Relaxed surfaces of MgCu2Ni3 (R3m)

Miller indices refer to the conventional cell with roughly a = 4.7 Å, c = 11.6 Å. A slab's termination, or an adsorbate's site, needn't be the most stable one. Unless it was free, the lattice is the bulk crystal's, which may come from another functional.

A (0001) slab (12 Cu, 6 Mg and 18 Ni atoms, net moment 4.4 μB), relaxed in r2SCAN with the first 16 atoms held:
36
Lattice="4.6815 0 0 0 8.1086 0 0 0 25.8995" pbc="T T F"
Cu 0 2.703 11.02
Cu 2.341 6.757 11.02
Cu 0 0 11.537
Cu 2.341 4.054 11.537
Mg 2.341 1.351 12.027
Mg 0 5.406 12.027
Ni 0 1.354 13.472
Ni 1.168 3.377 13.472
Ni 3.514 3.377 13.472
Ni 2.341 5.409 13.472
Ni 1.173 7.432 13.472
Ni 3.509 7.432 13.472
Cu 2.341 1.351 14.88
Cu 0 5.406 14.88
Cu 0 2.703 15.397
Cu 2.341 6.757 15.397
Cu 2.341 1.186 7.601
Cu 0 5.551 7.623
Cu 0 8.107 7.608
Mg 0 2.715 8.24
Mg 2.341 6.72 8.261
Ni 1.177 0.697 9.622
Ni 3.505 0.697 9.622
Ni 2.341 2.695 9.572
Ni 1.159 4.712 9.58
Ni 3.523 4.712 9.58
Ni 0 6.736 9.645
Mg 0 0 15.756
Mg 2.341 4.05 15.913
Ni 1.175 1.992 17.339
Ni 3.507 1.992 17.339
Ni 0 4.068 17.301
Ni 1.151 6.086 17.344
Ni 3.531 6.086 17.344
Ni 2.341 8.106 17.413
Cu 0 8.102 18.228

A (0001) slab (6 Cu, 3 Mg and 9 Ni atoms, net moment 1.9 μB), relaxed in r2SCAN with the first 6 atoms held:
18
Lattice="4.6815 0 0 -2.3408 4.0543 0 0 0 24.4923" pbc="T T F"
Cu 0 2.703 11.02
Cu 0 0 11.537
Mg 2.341 1.351 12.027
Ni 0 1.354 13.472
Ni -1.168 3.377 13.472
Ni 1.168 3.377 13.472
Cu 0 0 7.59
Cu 2.341 1.351 7.578
Mg 0 2.703 8.191
Ni 1.179 0.681 9.6
Ni 3.502 0.681 9.6
Ni 2.341 2.692 9.6
Cu 2.341 1.351 14.888
Cu 0 2.703 15.396
Mg 0 0 15.915
Ni 2.341 0.015 17.308
Ni 1.184 2.019 17.308
Ni 3.498 2.019 17.308

A (10-11) slab (6 Cu, 3 Mg and 9 Ni atoms, net moment 0.6 μB), relaxed in r2SCAN with the first 6 atoms held:
18
Lattice="4.6815 0 0 -2.3408 4.0896 0 0 0 24.3533" pbc="T T F"
Cu 2.341 4.033 10.987
Ni 0 2.704 11.449
Mg 2.341 1.34 11.929
Cu 0 1.324 13.367
Ni -1.173 3.375 13.366
Ni 1.173 3.375 13.366
Cu 0 2.693 7.504
Ni 2.341 1.41 7.559
Mg 0 0 8.061
Cu 2.341 0.004 9.541
Ni 1.183 2.035 9.535
Ni 3.499 2.035 9.535
Cu 2.341 1.298 14.801
Ni 2.341 4.052 15.282
Mg 0 2.696 15.764
Ni 1.179 0.646 17.137
Ni 3.503 0.646 17.137
Cu 2.341 2.674 17.207

A (01-15) slab (12 Cu, 6 Mg and 18 Ni atoms, net moment 4.2 μB), relaxed in r2SCAN with the first 12 atoms held:
36
Lattice="4.6815 0 0 2.3408 7.7819 0 0 0 25.6286" pbc="T T F"
Mg 2.341 0.741 11.182
Ni 1.168 3.217 11.432
Ni 3.514 3.217 11.432
Cu 2.341 7.107 11.427
Cu 4.682 5.677 11.648
Ni 4.682 1.461 12.436
Mg 2.341 5.003 13.193
Cu 4.682 3.586 13.438
Ni 3.514 7.479 13.443
Ni 5.85 7.479 13.443
Cu 2.341 2.156 13.659
Ni 4.682 5.722 14.447
Mg 4.682 0.117 7.266
Ni 1.137 2.684 7.422
Ni 3.544 2.684 7.422
Cu 4.682 6.087 7.382
Cu 2.341 4.947 7.949
Ni 2.341 0.739 8.251
Mg 4.682 4.259 9.283
Cu 2.341 2.804 9.426
Ni 3.515 6.76 9.352
Ni 5.848 6.76 9.352
Cu 4.682 1.444 9.663
Ni 2.341 4.998 10.453
Mg 4.682 1.443 15.119
Cu 2.341 0.057 15.467
Ni 3.5 3.981 15.481
Ni 5.863 3.981 15.481
Cu 2.341 6.395 15.645
Ni 2.341 2.207 16.47
Mg 4.682 5.733 17.211
Cu 4.682 2.772 17.304
Ni 1.154 0.48 17.474
Ni 3.528 0.48 17.474
Cu 2.341 4.281 17.559
Ni 2.341 6.478 18.294

A (10-14) slab (10 Cu, 5 Mg and 15 Ni atoms, net moment 4.2 μB), relaxed in r2SCAN with the first 12 atoms held:
30
Lattice="4.6815 0 0 0 6.6423 0 0 0 24.9279" pbc="T T F"
Ni 2.341 0.795 10.694
Cu 0 4.115 10.7
Ni 1.168 2.448 11.874
Ni 3.514 2.448 11.874
Cu 2.341 4.914 11.906
Mg 0 6.599 11.872
Ni 0 4.094 13.05
Cu 2.341 0.772 13.056
Mg 2.341 3.257 14.228
Ni 1.173 5.748 14.23
Ni 3.509 5.748 14.23
Cu 0 1.572 14.262
Ni 1.179 2.554 7.231
Ni 3.502 2.554 7.231
Mg 0 0.009 7.269
Cu 2.341 4.809 7.582
Cu 2.341 0.789 8.257
Ni 0 4.186 8.275
Ni 1.173 5.804 9.534
Ni 3.509 5.804 9.534
Cu 0 1.6 9.59
Mg 2.341 3.238 9.604
Ni 2.341 0.794 15.434
Cu 0 4.031 15.417
Cu 2.341 4.841 16.519
Mg 0 6.614 16.491
Ni 1.194 2.443 16.734
Ni 3.488 2.443 16.734
Cu 2.341 0.438 17.729
Ni 0 4.256 17.717

A (02-21) slab (12 Cu, 6 Mg and 18 Ni atoms, net moment 5.9 μB), relaxed in r2SCAN with the first 12 atoms held:
36
Lattice="4.6815 0 0 -2.3408 7.8371 0 0 0 25.5507" pbc="T T F"
Mg 0 7.138 11.154
Ni 0 0.726 11.4
Ni -1.173 4.644 11.404
Ni 1.173 4.644 11.404
Cu 2.341 2.111 11.646
Cu 2.341 6.423 12.4
Mg 0 2.87 13.15
Ni 1.173 0.375 13.401
Ni 3.509 0.375 13.401
Ni 2.341 4.295 13.397
Cu 0 5.68 13.642
Cu 2.341 2.155 14.397
Mg 2.341 7.804 7.255
Ni 2.341 1.774 7.448
Ni -1.193 5.069 7.418
Ni 1.193 5.069 7.418
Cu 0 2.847 7.907
Cu 0 7.097 8.184
Ni 1.177 1.039 9.344
Ni 3.504 1.039 9.344
Mg 2.341 3.59 9.284
Ni 0 5.037 9.395
Cu 2.341 6.389 9.658
Cu 0 2.835 10.428
Mg 2.341 6.48 15.078
Ni 2.341 0.049 15.429
Ni -1.159 3.919 15.417
Ni 1.159 3.919 15.417
Cu 0 1.436 15.624
Cu 0 5.725 16.409
Mg 2.341 2.2 17.165
Cu 2.341 5.11 17.273
Ni 0 3.644 17.443
Ni -1.19 7.482 17.394
Ni 1.19 7.482 17.394
Cu 0 1.494 18.236

A (11-20) slab (10 Cu, 5 Mg and 15 Ni atoms, net moment 4.3 μB), relaxed in r2SCAN with the first 12 atoms held:
30
Lattice="4.7121 0 0 0.061 6.6421 0 0 0 24.8558" pbc="T T F"
Mg 0 0 10.674
Cu 2.337 1.637 10.674
Cu 1.21 4.147 10.674
Ni 3.573 4.148 10.674
Ni 4.733 2.491 11.842
Ni 2.407 5.812 11.846
Ni 1.186 0.827 13.014
Cu 3.536 0.826 13.014
Mg 2.387 3.321 13.014
Cu 4.724 4.958 13.014
Ni 4.733 2.491 14.187
Ni 2.407 5.812 14.182
Ni 2.073 5.548 7.244
Ni 0.183 2.822 7.271
Cu 3.569 0.753 8.053
Ni 1.186 0.838 8.249
Mg 2.448 3.257 8.415
Cu 4.673 5.014 8.457
Ni 4.7 2.423 9.489
Ni 2.437 5.856 9.467
Mg 4.712 0.054 15.282
Cu 2.342 1.644 15.337
Cu 1.216 4.133 15.333
Ni 3.571 4.135 15.355
Ni 0.034 2.502 16.6
Ni 2.4 5.783 16.573
Cu 4.75 5.113 17.314
Ni 1.168 0.78 17.606
Mg 2.393 3.304 17.616
Cu 3.542 0.783 17.692

A (11-23) slab (12 Cu, 6 Mg and 18 Ni atoms, net moment 5.9 μB), relaxed in r2SCAN with the first 12 atoms held:
36
Lattice="4.7121 0 0 2.3256 7.768 0 0 0 25.5793" pbc="T T F"
Ni 4.733 4.223 11.163
Cu 2.337 7.765 11.893
Cu 1.21 2.459 12.161
Ni 3.573 2.459 12.162
Ni 4.733 6.343 12.166
Mg 2.387 4.928 12.415
Ni 2.407 0.687 13.164
Cu 4.724 4.229 13.894
Ni 2.407 2.807 14.167
Ni 3.573 6.691 14.163
Cu 5.923 6.691 14.162
Mg 4.773 1.392 14.416
Ni 2.33 3.585 7.313
Cu 3.593 1.732 8.063
Ni 2.284 5.663 8.112
Ni 1.286 1.773 8.237
Cu 4.739 7.166 8.267
Mg 4.705 4.243 8.404
Ni 2.388 7.757 9.084
Cu 2.358 3.549 9.922
Ni 4.733 2.118 10.136
Cu 3.525 5.985 10.147
Ni 5.901 5.99 10.146
Mg 2.416 0.73 10.482
Ni 2.416 4.899 15.133
Cu 2.389 0.685 15.885
Ni 1.251 3.128 16.235
Cu 3.614 3.114 16.192
Ni 2.393 7.075 16.182
Mg 4.761 5.633 16.313
Ni 4.794 1.363 17.338
Cu 2.398 4.934 17.649
Ni 4.822 3.771 18.148
Ni 5.932 7.189 18.13
Cu 3.609 7.176 18.201
Mg 2.439 2.035 18.324

A (01-12) slab (16 Cu, 8 Mg and 24 Ni atoms, net moment 7.1 μB), relaxed in r2SCAN with the first 16 atoms held:
48
Lattice="4.7121 0 0 0 9.3631 0 0 0 27.6051" pbc="T T F"
Ni 0.082 1.168 12.146
Ni 0.082 3.514 12.146
Ni 0.082 5.85 12.146
Ni 0.082 8.195 12.146
Mg 2.448 2.341 12.976
Mg 2.448 7.022 12.976
Cu 1.271 0 13.802
Ni 3.634 0 13.803
Cu 1.271 4.682 13.802
Ni 3.634 4.682 13.803
Cu 0.073 2.341 14.612
Cu 0.073 7.022 14.612
Ni 2.468 1.173 15.467
Ni 2.468 3.509 15.467
Ni 2.468 5.854 15.467
Ni 2.468 8.19 15.467
Cu 1.207 0 7.17
Ni 3.623 0 7.254
Cu 0.083 2.102 8.264
Cu 0.083 7.261 8.264
Ni 2.434 1.214 8.762
Ni 2.356 3.55 8.753
Ni 2.356 5.813 8.753
Ni 2.434 8.149 8.762
Mg 0.048 4.682 9.597
Mg 0.098 0 9.769
Ni 1.257 2.378 10.47
Cu 3.59 2.376 10.464
Ni 1.257 6.985 10.47
Cu 3.59 6.987 10.464
Cu 2.42 0 11.308
Cu 2.399 4.682 11.28
Mg 0.12 0 16.265
Mg 0.126 4.682 16.305
Ni 1.311 2.33 17.15
Cu 3.665 2.333 17.132
Ni 1.311 7.033 17.15
Cu 3.665 7.03 17.132
Cu 2.451 0 17.855
Cu 2.45 4.682 17.904
Ni 0.162 1.1 18.758
Ni 0.12 3.49 18.837
Ni 0.12 5.873 18.837
Ni 0.162 8.263 18.758
Mg 2.498 2.324 19.532
Mg 2.498 7.039 19.532
Cu 1.382 4.682 20.431
Ni 3.689 4.682 20.414

A (10-17) slab (14 Cu, 7 Mg and 21 Ni atoms, net moment 5.6 μB), relaxed in r2SCAN with the first 16 atoms held:
42
Lattice="4.6815 0 0 -2.3408 10.2172 0 0 0 24.8117" pbc="T T F"
Cu 2.341 1.066 10.766
Ni -1.173 6.178 10.761
Ni 1.173 6.178 10.761
Mg 2.341 3.754 11.333
Ni 2.341 8.051 11.525
Cu 0 2.122 11.755
Cu 0 4.82 12.297
Ni -1.168 9.932 12.293
Ni 1.168 9.932 12.293
Mg 0 7.508 12.865
Ni 2.341 1.588 13.057
Cu 2.341 5.876 13.287
Ni 1.168 3.469 13.824
Ni 3.514 3.469 13.824
Cu 2.341 8.574 13.829
Mg 0 1.045 14.396
Cu 0 0.987 7.62
Cu 0 3.777 7.638
Ni -1.175 8.974 7.789
Ni 1.175 8.974 7.789
Mg 0 6.492 8.318
Ni 2.341 0.606 8.384
Cu 2.341 4.755 8.925
Ni 1.168 2.45 9.219
Ni 3.513 2.45 9.219
Cu 2.341 7.468 9.16
Ni 0 4.339 9.913
Mg 2.341 10.181 9.921
Cu 0 8.551 10.259
Ni 0 5.369 14.599
Cu 0 9.66 14.71
Cu 2.341 2.116 15.358
Ni -1.164 7.246 15.435
Ni 1.164 7.246 15.435
Mg 2.341 4.844 15.843
Ni 2.341 9.227 16.11
Cu 0 3.163 16.248
Ni 1.146 0.877 16.94
Ni 3.535 0.877 16.94
Cu 0 5.656 16.919
Mg 0 8.719 17.241
Ni 2.341 2.836 17.557

A (21-31) slab (14 Cu, 7 Mg and 21 Ni atoms, net moment 7.5 μB), relaxed in r2SCAN with the first 16 atoms held:
42
Lattice="4.7121 0 0 -2.2646 10.2344 0 0 0 24.7665" pbc="T T F"
Cu 1.21 5.108 10.769
Ni 3.573 5.109 10.769
Ni 0.082 10.229 10.766
Cu 2.337 2.664 11.343
Ni 2.407 6.997 11.53
Mg 0 1.071 11.717
Ni 0.021 3.763 12.285
Cu -1.115 8.876 12.288
Ni 1.247 8.877 12.288
Cu 0.012 6.432 12.862
Ni 2.347 0.531 13.049
Mg 2.387 4.839 13.237
Ni 1.186 2.411 13.807
Cu 3.536 2.41 13.807
Ni 2.407 7.531 13.804
Cu 2.398 10.201 14.381
Mg 2.449 10.072 7.37
Cu -1.09 7.659 7.674
Ni 0.104 2.855 7.754
Ni 1.232 7.707 7.79
Cu 0.047 5.426 8.541
Ni 0.074 9.555 8.521
Mg 2.399 3.796 8.682
Ni 1.158 1.309 9.191
Cu 3.514 1.329 9.168
Ni 2.413 6.42 9.21
Cu 2.404 9.109 9.898
Ni -0.003 3.219 9.996
Mg 0.059 7.541 10.239
Ni 0.053 4.322 14.594
Mg 0.081 8.658 14.656
Ni 2.347 1.061 15.336
Ni -1.094 6.231 15.364
Cu 1.278 6.106 15.568
Cu 2.352 3.73 15.751
Ni 2.423 8.151 16.099
Mg 0.076 2.135 16.214
Ni 1.256 9.997 16.847
Ni -0.314 4.685 16.857
Cu 0.058 7.745 16.966
Cu -1.082 10.004 16.967
Ni 2.544 1.859 17.453

A (20-25) slab (14 Cu, 7 Mg and 21 Ni atoms, net moment 5.9 μB), relaxed in r2SCAN with the first 16 atoms held:
42
Lattice="4.6815 0 0 -2.3408 10.2593 0 0 0 24.8296" pbc="T T F"
Mg 2.341 3.795 10.396
Ni 2.341 1.086 10.968
Ni -1.173 6.219 10.971
Ni 1.173 6.219 10.971
Cu 0 8.612 11.568
Cu 0 4.316 11.736
Mg 0 0 11.922
Ni 1.168 2.424 12.496
Ni 3.514 2.424 12.496
Ni 2.341 7.551 12.493
Cu 2.341 4.817 13.094
Cu 2.341 0.522 13.261
Mg 0 6.465 13.447
Ni 0 3.757 14.018
Ni -1.168 8.889 14.021
Ni 1.168 8.889 14.021
Cu 0 5.675 7.221
Mg 0 1.221 7.558
Ni 1.184 3.657 7.894
Ni 3.497 3.657 7.894
Ni 2.341 8.511 7.935
Cu 2.341 5.932 8.589
Cu 2.341 1.737 8.675
Mg 0 7.63 8.952
Ni 0 4.896 9.422
Ni -1.172 10.02 9.386
Ni 1.172 10.02 9.386
Cu 0 2.148 10.122
Cu 2.341 8.133 10.227
Cu 0 1.004 14.587
Cu 2.341 7.014 14.826
Mg 2.341 2.653 14.864
Ni -1.157 5.14 15.564
Ni 1.157 5.14 15.564
Ni 0 10.149 15.619
Cu 0 7.463 15.892
Cu 0 3.251 16.386
Mg 2.341 9.143 16.485
Ni 1.176 1.334 16.969
Ni 3.505 1.334 16.969
Ni 2.341 6.362 17.11
Cu 2.341 3.65 17.169

A (11-26) slab (14 Cu, 7 Mg and 21 Ni atoms, net moment 6.3 μB), relaxed in r2SCAN with the first 16 atoms held:
42
Lattice="6.6423 0 0 -3.2995 7.407 0 0 0 24.7392" pbc="T T F"
Mg 0.044 1.499 10.512
Ni 2.534 0.391 10.881
Ni 0.881 4.093 10.884
Cu 1.701 6.676 11.224
Cu 4.201 1.872 11.623
Ni -0.765 5.574 11.627
Mg 3.386 4.467 12.001
Ni -0.765 3.359 12.37
Ni -2.418 7.061 12.373
Cu 1.701 2.237 12.713
Ni 5.877 1.136 13.116
Cu 0.902 4.84 13.112
Mg 3.386 0.029 13.49
Ni 4.224 2.623 13.862
Ni 2.578 6.328 13.859
Cu -1.598 5.206 14.202
Ni -0.957 4.049 7.284
Mg 3.366 2.986 7.675
Ni -2.409 5.609 7.914
Ni -0.822 1.868 7.981
Cu 1.591 0.778 8.563
Cu 0.854 3.329 8.599
Ni 2.607 7.11 8.641
Mg 0.087 5.959 8.99
Ni 4.135 1.079 9.319
Ni 2.531 4.855 9.373
Cu -1.606 3.744 9.793
Ni 2.528 2.608 10.119
Cu -2.443 6.3 10.15
Cu 0.91 0.424 14.616
Ni 2.636 4.103 14.603
Mg 0.06 3.011 14.879
Ni 0.899 5.646 15.341
Ni 2.588 1.892 15.497
Cu 5 0.762 15.588
Cu 4.335 3.344 16.165
Ni -0.774 7.074 16.164
Mg 3.487 5.962 16.387
Ni 0.708 1.357 16.783
Cu 1.674 3.804 16.816
Ni -0.589 4.794 16.838
Cu 1.108 6.415 17.516
